Relaxed structures from a DFT study of H2 adsorbed on Al/Ni-terminated NiAl(110) precovered with 7.5 Al(CH3) per nm²

They can include metastable forms and reference structures, such as a clean host or a free molecule. Learned potentials proposed many of the starting structures, and made any amorphous part.

A slab (Al39C7H23Ni32), relaxed in rev-vdW-DF2 with the first 32 atoms held:
101
Lattice="9.9787 0 0 -3.3262 9.408 0 0 0 25" pbc="T T F"
Ni 0 0 6
Al 2.495 0 6
Ni 4.989 0 6
Al 7.484 0 6
Al -0.832 2.352 6
Ni 1.663 2.352 6
Al 4.158 2.352 6
Ni 6.652 2.352 6
Ni -1.663 4.704 6
Al 0.832 4.704 6
Ni 3.326 4.704 6
Al 5.821 4.704 6
Al -2.495 7.056 6
Ni 0 7.056 6
Al 2.495 7.056 6
Ni 4.989 7.056 6
Al 0.832 1.176 8.037
Ni 3.326 1.176 8.037
Al 5.821 1.176 8.037
Ni 8.316 1.176 8.037
Ni 0 3.528 8.037
Al 2.495 3.528 8.037
Ni 4.989 3.528 8.037
Al 7.484 3.528 8.037
Al -0.832 5.88 8.037
Ni 1.663 5.88 8.037
Al 4.158 5.88 8.037
Ni 6.653 5.88 8.037
Ni -1.663 8.232 8.037
Al 0.832 8.232 8.037
Ni 3.326 8.232 8.037
Al 5.821 8.232 8.037
Al 0.834 4.704 10.01
Ni 4.991 0.015 10.072
Al 7.48 0.003 10.091
Ni 1.664 2.334 10.058
Ni 6.638 2.344 10.071
Al 9.132 2.33 10.053
Al 4.15 2.357 10.09
Ni 3.344 4.709 10.059
Al 5.825 4.704 10.088
Ni 8.312 4.712 10.062
Al -2.492 7.053 10.087
Ni -0.008 7.058 10.064
Al 2.509 7.077 10.054
Ni 4.99 7.053 10.068
Ni -3.323 9.407 10.068
Al -0.83 9.404 10.088
Ni 0.009 3.541 11.971
Ni 1.655 5.868 11.976
Al 5.789 8.254 12.045
Al 0.853 1.158 12.102
Al 5.809 1.185 12.106
Al 7.502 3.522 12.053
Al 2.427 3.575 12.09
Al 4.181 5.866 12.105
Al 0.842 8.218 12.056
Ni 3.311 1.201 12.202
Ni 8.345 1.21 12.223
Ni 4.96 3.533 12.2
Al -0.782 5.845 12.167
Ni 6.694 5.885 12.196
Ni -1.657 8.188 12.196
Ni 3.305 8.196 12.222
Al -0.685 2.528 13.971
Al 2.379 6.868 13.973
Al 7.453 0.025 14.065
Al 3.991 2.469 14.072
Al 6.004 4.583 14.055
Al 7.253 7.216 14.069
Al -0.665 9.277 14.056
H -0.491 5.635 15.174
C -0.23 2.67 15.884
H -0.616 5.723 15.914
C 2.4 6.422 15.894
C 6.71 7.585 15.944
C 7.138 0.238 16.01
C 3.573 2.767 15.984
H 0.558 3.423 16.025
C 6.378 4.327 15.989
C -0.329 9.01 15.995
H 6.158 0.729 16.146
H 1.899 5.459 16.067
H 5.705 7.184 16.142
H 6.684 8.668 16.135
H 2.581 2.364 16.225
H 6.411 3.255 16.235
H 3.565 3.844 16.203
H 0.149 1.707 16.264
H 7.347 4.768 16.26
H 3.438 6.333 16.254
H -0.38 7.943 16.253
H 0.67 9.378 16.272
H 7.893 0.867 16.499
H 8.888 2.958 16.505
H 1.898 7.184 16.509
H 3.773 8.687 16.543
H 2.265 0.131 16.622
H 5.612 4.789 16.629
H 4.298 2.297 16.664
H 7.395 7.137 16.678

A slab (Al39C7H23Ni32), relaxed in rev-vdW-DF2 with the first 32 atoms held:
101
Lattice="9.9787 0 0 -3.3262 9.408 0 0 0 25" pbc="T T F"
Ni 0 0 6
Al 2.495 0 6
Ni 4.989 0 6
Al 7.484 0 6
Al -0.832 2.352 6
Ni 1.663 2.352 6
Al 4.158 2.352 6
Ni 6.652 2.352 6
Ni -1.663 4.704 6
Al 0.832 4.704 6
Ni 3.326 4.704 6
Al 5.821 4.704 6
Al -2.495 7.056 6
Ni 0 7.056 6
Al 2.495 7.056 6
Ni 4.989 7.056 6
Al 0.832 1.176 8.037
Ni 3.326 1.176 8.037
Al 5.821 1.176 8.037
Ni 8.316 1.176 8.037
Ni 0 3.528 8.037
Al 2.495 3.528 8.037
Ni 4.989 3.528 8.037
Al 7.484 3.528 8.037
Al -0.832 5.88 8.037
Ni 1.663 5.88 8.037
Al 4.158 5.88 8.037
Ni 6.653 5.88 8.037
Ni -1.663 8.232 8.037
Al 0.832 8.232 8.037
Ni 3.326 8.232 8.037
Al 5.821 8.232 8.037
Al 9.145 2.353 10.007
Ni 0.011 0 10.064
Al 2.492 0.002 10.088
Ni 4.989 0.002 10.07
Ni 1.666 2.341 10.064
Ni 6.634 2.346 10.058
Al 4.154 2.352 10.086
Ni -1.663 4.723 10.058
Al 0.849 4.726 10.052
Ni 3.342 4.714 10.07
Al 5.83 4.698 10.091
Ni 4.985 7.038 10.071
Al -2.496 7.059 10.086
Ni -0.002 7.057 10.07
Al 2.498 7.053 10.095
Al 4.143 9.385 10.052
Ni 8.325 1.19 11.966
Ni -0.01 3.514 11.964
Al 2.479 3.534 12.045
Al 0.863 8.21 12.049
Al 5.81 8.244 12.046
Al 5.801 1.189 12.109
Al 7.551 3.481 12.087
Al -0.851 5.895 12.108
Al 4.168 5.872 12.113
Al 0.78 1.213 12.185
Ni 3.287 1.173 12.191
Ni 5.021 3.522 12.2
Ni 1.632 5.841 12.23
Ni 6.669 5.853 12.2
Ni -1.672 8.271 12.191
Ni 3.352 8.273 12.23
Al 7.633 0.191 13.971
Al 0.697 4.498 13.969
Al 3.97 2.477 14.051
Al 5.991 4.585 14.071
Al 2.512 7.042 14.068
Al 7.307 7.191 14.052
Al -0.613 9.255 14.063
C 7.678 0.649 15.887
C 0.266 4.295 15.882
H 8.3 1.542 16.049
C 3.57 2.728 15.981
H -0.398 3.43 16.027
C 6.409 4.289 15.984
C 2.775 6.857 16.023
C 6.947 7.487 15.982
C -0.11 8.906 15.952
H 6.662 0.877 16.249
H 2.587 2.302 16.226
H 6.405 3.214 16.21
H 3.552 3.799 16.234
H 7.41 4.677 16.219
H 3.693 6.268 16.198
H 5.941 7.13 16.249
H -0.111 7.825 16.16
H -2.977 8.56 16.22
H 0.901 9.288 16.159
H -0.262 5.189 16.254
H 1.158 4.152 16.507
H 1.947 6.33 16.515
H 2.905 7.825 16.526
H 4.752 9.244 16.509
H 4.313 2.246 16.633
H -2.312 6.966 16.631
H 5.695 4.775 16.665
H -0.796 9.382 16.667
H 0.711 1.711 18.14
H 0.398 1.03 18.198

A slab (Al39C7H23Ni32), relaxed in rev-vdW-DF2 with the first 32 atoms held:
101
Lattice="9.9787 0 0 -3.3262 9.408 0 0 0 25" pbc="T T F"
Ni 0 0 6
Al 2.495 0 6
Ni 4.989 0 6
Al 7.484 0 6
Al -0.832 2.352 6
Ni 1.663 2.352 6
Al 4.158 2.352 6
Ni 6.652 2.352 6
Ni -1.663 4.704 6
Al 0.832 4.704 6
Ni 3.326 4.704 6
Al 5.821 4.704 6
Al -2.495 7.056 6
Ni 0 7.056 6
Al 2.495 7.056 6
Ni 4.989 7.056 6
Al 0.832 1.176 8.037
Ni 3.326 1.176 8.037
Al 5.821 1.176 8.037
Ni 8.316 1.176 8.037
Ni 0 3.528 8.037
Al 2.495 3.528 8.037
Ni 4.989 3.528 8.037
Al 7.484 3.528 8.037
Al -0.832 5.88 8.037
Ni 1.663 5.88 8.037
Al 4.158 5.88 8.037
Ni 6.653 5.88 8.037
Ni -1.663 8.232 8.037
Al 0.832 8.232 8.037
Ni 3.326 8.232 8.037
Al 5.821 8.232 8.037
Al 9.145 2.354 10.007
Ni 0.011 0.001 10.064
Al 2.492 0.002 10.088
Ni 4.987 0.002 10.069
Ni 1.666 2.342 10.064
Ni 6.634 2.346 10.058
Al 4.154 2.353 10.087
Ni -1.664 4.724 10.059
Al 0.848 4.726 10.052
Ni 3.342 4.714 10.071
Al 5.829 4.698 10.091
Ni 4.984 7.038 10.07
Al -2.497 7.06 10.086
Ni -0.002 7.056 10.07
Al 2.498 7.054 10.095
Al 4.142 9.385 10.051
Ni 8.325 1.191 11.964
Ni -0.011 3.515 11.966
Al 2.479 3.534 12.046
Al 0.862 8.211 12.049
Al 5.809 8.245 12.044
Al 5.799 1.19 12.107
Al 7.551 3.481 12.088
Al -0.851 5.895 12.11
Al 4.168 5.873 12.113
Al 0.779 1.213 12.185
Ni 3.285 1.172 12.191
Ni 5.02 3.522 12.201
Ni 1.632 5.843 12.23
Ni 6.668 5.854 12.2
Ni -1.674 8.271 12.19
Ni 3.352 8.275 12.23
Al 7.631 0.197 13.969
Al 0.701 4.5 13.971
Al 3.971 2.474 14.052
Al 5.989 4.586 14.071
Al 2.512 7.045 14.068
Al 7.302 7.194 14.051
Al -0.615 9.253 14.063
C 7.671 0.674 15.881
C 0.286 4.302 15.887
H 8.265 1.589 16.028
C 3.574 2.715 15.983
H -0.348 3.416 16.048
C 6.407 4.295 15.986
C 2.77 6.86 16.023
C 6.925 7.493 15.978
C -0.123 8.896 15.954
H 6.65 0.875 16.247
H 2.583 2.304 16.223
H 6.377 3.223 16.223
H 3.575 3.782 16.249
H 7.418 4.66 16.211
H 3.631 6.193 16.201
H 5.909 7.154 16.23
H -0.148 7.816 16.162
H -2.983 8.564 16.218
H 0.895 9.257 16.163
H -0.269 5.182 16.252
H 1.186 4.196 16.508
H 1.9 6.415 16.525
H 2.988 7.818 16.515
H 4.774 9.291 16.511
H 4.308 2.212 16.631
H -2.353 6.958 16.635
H 5.709 4.807 16.664
H -0.802 9.387 16.667
H 0.345 1.06 18.184
H 0.744 1.696 18.163

A slab (Al39C7H23Ni32), relaxed in rev-vdW-DF2 with the first 32 atoms held:
101
Lattice="9.9787 0 0 -3.3262 9.408 0 0 0 25" pbc="T T F"
Ni 0 0 6
Al 2.495 0 6
Ni 4.989 0 6
Al 7.484 0 6
Al -0.832 2.352 6
Ni 1.663 2.352 6
Al 4.158 2.352 6
Ni 6.652 2.352 6
Ni -1.663 4.704 6
Al 0.832 4.704 6
Ni 3.326 4.704 6
Al 5.821 4.704 6
Al -2.495 7.056 6
Ni 0 7.056 6
Al 2.495 7.056 6
Ni 4.989 7.056 6
Al 0.832 1.176 8.037
Ni 3.326 1.176 8.037
Al 5.821 1.176 8.037
Ni 8.316 1.176 8.037
Ni 0 3.528 8.037
Al 2.495 3.528 8.037
Ni 4.989 3.528 8.037
Al 7.484 3.528 8.037
Al -0.832 5.88 8.037
Ni 1.663 5.88 8.037
Al 4.158 5.88 8.037
Ni 6.653 5.88 8.037
Ni -1.663 8.232 8.037
Al 0.832 8.232 8.037
Ni 3.326 8.232 8.037
Al 5.821 8.232 8.037
Al -0.833 2.355 10.007
Ni 0.011 0.002 10.063
Al 2.492 0.002 10.088
Ni 4.987 0.002 10.069
Ni 1.666 2.342 10.065
Ni 6.634 2.347 10.057
Al 4.154 2.353 10.087
Ni -1.664 4.724 10.059
Al 0.848 4.726 10.053
Ni 3.342 4.714 10.071
Al 5.829 4.698 10.091
Ni 4.984 7.038 10.07
Al -2.497 7.06 10.086
Ni -0.002 7.056 10.07
Al 2.498 7.054 10.095
Al 4.142 9.385 10.051
Ni 8.325 1.192 11.963
Ni -0.011 3.515 11.968
Al 2.48 3.534 12.047
Al 0.862 8.211 12.049
Al 5.808 8.246 12.044
Al 5.799 1.19 12.106
Al 7.55 3.481 12.088
Al -0.851 5.896 12.111
Al 4.168 5.874 12.112
Al 0.779 1.213 12.185
Ni 3.285 1.171 12.191
Ni 5.02 3.522 12.201
Ni 1.633 5.844 12.229
Ni 6.668 5.854 12.199
Ni -1.675 8.27 12.19
Ni 3.352 8.276 12.23
Al 7.63 0.201 13.969
Al 0.703 4.502 13.971
Al 3.973 2.472 14.052
Al 5.988 4.587 14.072
Al 2.515 7.045 14.068
Al 7.299 7.195 14.051
Al -0.616 9.252 14.063
C 7.663 0.691 15.878
C 0.3 4.307 15.89
H 8.226 1.628 16.013
C 3.58 2.704 15.985
C 6.405 4.301 15.987
C 2.776 6.855 16.022
C 6.914 7.499 15.976
C -0.126 8.888 15.953
H -0.312 3.408 16.061
H 6.638 0.858 16.249
H 2.583 2.306 16.221
H 6.356 3.232 16.234
H 7.424 4.649 16.205
H -0.275 5.177 16.25
H 3.58 6.118 16.197
H 5.892 7.172 16.22
H -0.173 7.809 16.162
H -2.981 8.569 16.218
H 0.9 9.228 16.159
H 3.596 3.769 16.261
H 1.205 4.23 16.508
H 1.877 6.488 16.535
H 3.079 7.795 16.504
H 4.799 9.33 16.512
H 4.306 2.185 16.628
H -2.375 6.953 16.638
H 5.72 4.833 16.663
H -0.792 9.394 16.667
H 0.718 1.741 18.134
H 0.405 1.061 18.198

A slab (Al39C7H23Ni32), relaxed in rev-vdW-DF2 with the first 32 atoms held:
101
Lattice="9.9787 0 0 -3.3262 9.408 0 0 0 25" pbc="T T F"
Ni 0 0 6
Al 2.495 0 6
Ni 4.989 0 6
Al 7.484 0 6
Al -0.832 2.352 6
Ni 1.663 2.352 6
Al 4.158 2.352 6
Ni 6.652 2.352 6
Ni -1.663 4.704 6
Al 0.832 4.704 6
Ni 3.326 4.704 6
Al 5.821 4.704 6
Al -2.495 7.056 6
Ni 0 7.056 6
Al 2.495 7.056 6
Ni 4.989 7.056 6
Al 0.832 1.176 8.037
Ni 3.326 1.176 8.037
Al 5.821 1.176 8.037
Ni 8.316 1.176 8.037
Ni 0 3.528 8.037
Al 2.495 3.528 8.037
Ni 4.989 3.528 8.037
Al 7.484 3.528 8.037
Al -0.832 5.88 8.037
Ni 1.663 5.88 8.037
Al 4.158 5.88 8.037
Ni 6.653 5.88 8.037
Ni -1.663 8.232 8.037
Al 0.832 8.232 8.037
Ni 3.326 8.232 8.037
Al 5.821 8.232 8.037
Al -0.833 2.354 10.006
Ni 0.011 0.001 10.063
Al 2.492 0.002 10.088
Ni 4.988 0.002 10.07
Ni 1.666 2.342 10.064
Ni 6.634 2.346 10.058
Al 4.154 2.353 10.086
Ni -1.664 4.724 10.058
Al 0.848 4.727 10.052
Ni 3.342 4.715 10.071
Al 5.829 4.698 10.091
Ni 4.984 7.037 10.07
Al -2.497 7.059 10.086
Ni -0.002 7.057 10.07
Al 2.498 7.054 10.096
Al 4.142 9.384 10.051
Ni 8.325 1.191 11.963
Ni -0.011 3.515 11.966
Al 2.479 3.535 12.045
Al 0.862 8.211 12.049
Al 5.81 8.244 12.044
Al 5.801 1.189 12.11
Al 7.551 3.481 12.087
Al -0.851 5.895 12.109
Al 4.168 5.873 12.114
Al 0.779 1.213 12.184
Ni 3.286 1.173 12.19
Ni 5.02 3.522 12.2
Ni 1.632 5.843 12.231
Ni 6.668 5.852 12.2
Ni -1.674 8.27 12.19
Ni 3.352 8.275 12.23
Al 7.638 0.193 13.969
Al 0.7 4.5 13.971
Al 3.969 2.476 14.052
Al 5.99 4.583 14.071
Al 2.511 7.047 14.069
Al 7.303 7.191 14.051
Al -0.618 9.255 14.061
C 7.702 0.665 15.881
C 0.279 4.301 15.886
H 8.325 1.561 16.025
C 3.568 2.726 15.981
H -0.361 3.419 16.042
C 6.408 4.283 15.984
C 2.767 6.87 16.025
C 6.938 7.48 15.982
C -0.124 8.908 15.953
H 2.578 2.313 16.224
H 6.385 3.209 16.213
H 3.563 3.795 16.239
H 7.417 4.654 16.214
H 3.647 6.227 16.206
H 5.926 7.134 16.24
H -0.143 7.829 16.167
H -2.973 8.549 16.231
H 0.892 9.276 16.158
H 6.69 0.897 16.254
H -0.273 5.184 16.251
H 1.176 4.188 16.511
H 1.909 6.4 16.524
H 2.957 7.834 16.517
H 4.783 9.268 16.508
H 4.304 2.232 16.633
H -2.333 6.943 16.631
H 5.705 4.785 16.666
H -0.805 9.4 16.664
H 5.017 0.208 18.713
H 5.66 0.549 18.899
